Relaxed structures: SrZr0.25Sn0.75O3/SrHfO3 on Ba0.5Ca0.5Hf0.75Ge0.25O3(001)

Each layer is strained to the substrate's lattice, and an alloy is one ordered cell. In a superlattice, the layers' middles were held while the interfaces relaxed.

Bulk SrHfO3, strained in its (001) plane, started from a⁻a⁻c⁺ tilts (SrHfO3), relaxed in r2SCAN:
{"group": "Pnma", "cell": {"a": 5.682, "b": 8.268, "c": 5.682}, "sites": [["Hf", "4a", 0, 0, 0], ["O", "4c", 0.0136, 0.25, 0.061], ["O", "8d", 0.2061, 0.0321, 0.7061], ["Sr", "4c", 0.0263, 0.75, 0.4963]]}

Bulk SrHfO3, strained in its (001) plane, started from a⁻a⁻c⁻ tilts (SrHfO3), relaxed in r2SCAN:
{"group": "C2/c", "cell": {"a": 10.069, "b": 5.682, "c": 5.682, "beta": 124.2}, "sites": [["Hf", "4c", 0.25, 0.25, 0], ["O", "4e", 0, 0.2764, 0.75], ["O", "8f", 0.2387, 0.0561, 0.6827], ["Sr", "4e", 0, 0.255, 0.25]]}

A superlattice of the two layers (11 Hf, 72 O, 10 Sn, 24 Sr and 3 Zr atoms), relaxed in r2SCAN:
120
Lattice="5.682 0 0 0 5.682 0 -0.0093 0.067 49.362" pbc="T T T"
Hf 0.004 0.003 0.006
Sn 2.841 2.844 0.007
O 4.047 1.222 0.268
O 4.463 4.053 0.271
Sr 2.863 5.537 2.049
O 0.338 0.073 2.062
Sr 5.656 2.702 2.053
O 2.496 2.915 2.059
O 4.009 1.167 3.866
O 4.516 4.009 3.869
Hf 2.843 2.842 4.125
Hf 0 5.684 4.131
O 1.169 1.674 4.39
O 1.673 4.515 4.388
Sr 2.82 0.149 6.196
O 3.184 2.765 6.195
Sr 0.022 2.991 6.196
O 5.339 5.607 6.199
O 1.171 1.67 8.003
O 1.67 4.511 8.003
Hf 2.841 2.841 8.268
Hf 0 5.682 8.268
O 4.012 1.171 8.534
O 4.511 4.012 8.534
O 0.347 0.077 10.335
Sr 5.661 2.692 10.335
O 2.494 2.918 10.335
Sr 2.862 5.533 10.335
O 4.012 1.171 12.137
O 4.511 4.012 12.137
Hf 2.841 2.841 12.403
Hf 0 5.682 12.403
O 1.171 1.67 12.668
O 1.67 4.511 12.668
Sr 2.82 0.149 14.47
O 3.188 2.764 14.47
Sr 0.021 2.99 14.47
O 5.335 5.605 14.47
O 1.172 1.671 16.269
O 1.67 4.511 16.269
Hf 2.841 2.842 16.536
Hf 0 5.683 16.534
O 4.013 1.173 16.802
O 4.51 4.013 16.801
O 0.349 0.079 18.598
Sr 5.661 2.693 18.601
O 2.494 2.921 18.605
Sr 2.863 5.534 18.602
O 4.012 1.175 20.4
O 4.512 4.014 20.398
Hf 2.841 2.845 20.671
Hf 0.001 5.684 20.66
O 1.169 1.675 20.928
O 1.672 4.517 20.932
Sr 2.82 0.154 22.739
O 3.193 2.769 22.734
Sr 0.027 2.989 22.734
O 5.335 5.61 22.721
O 1.211 1.653 24.52
O 1.654 4.474 24.524
Sn 2.841 2.843 24.789
Zr -0.003 5.684 24.791
O 4.022 1.208 25.054
O 4.472 4.028 25.057
O 2.467 2.925 26.847
O 0.342 0.072 26.861
Sr 5.646 2.702 26.859
Sr 2.862 5.535 26.856
O 4.053 1.232 28.599
O 4.462 4.071 28.604
Sn 2.838 2.854 28.885
Sn -0.002 5.696 28.885
O 1.215 1.639 29.167
O 1.625 4.478 29.172
Sr 2.816 0.174 30.916
O 3.208 2.784 30.921
Sr 0.031 3.007 30.913
O 5.338 5.639 30.911
O 1.206 1.681 32.719
O 1.656 4.501 32.719
Sn 2.837 2.867 32.978
Zr -0.004 5.708 32.978
O 4.019 1.233 33.237
O 4.469 4.052 33.237
O 0.336 0.094 35.046
Sr 5.644 2.727 35.045
O 2.468 2.948 35.036
Sr 2.859 5.559 35.042
O 4.05 1.254 36.788
O 4.46 4.093 36.794
Sn 2.836 2.877 37.074
Sn -0.005 5.718 37.074
O 1.212 1.661 37.354
O 1.622 4.501 37.36
Sr 2.813 0.195 39.106
O 3.204 2.806 39.112
Sr 0.028 3.028 39.103
O 5.336 5.661 39.102
O 1.202 1.704 40.915
O 1.654 4.523 40.915
Sn 2.835 2.888 41.173
Zr -0.006 5.729 41.174
O 4.015 1.253 41.432
O 4.468 4.072 41.432
O 0.33 0.116 43.245
Sr 5.642 2.748 43.243
O 2.468 2.97 43.234
Sr 2.856 5.582 43.24
O 4.045 1.273 44.993
O 4.461 4.113 44.997
Sn 2.834 2.899 45.274
Sn -0.007 5.74 45.278
O 1.207 1.686 45.553
O 1.623 4.526 45.558
Sr 2.813 0.213 47.31
O 3.2 2.832 47.314
Sr 0.027 3.047 47.307
O 5.336 5.684 47.309
O 1.207 1.709 49.108
O 1.632 4.538 49.11
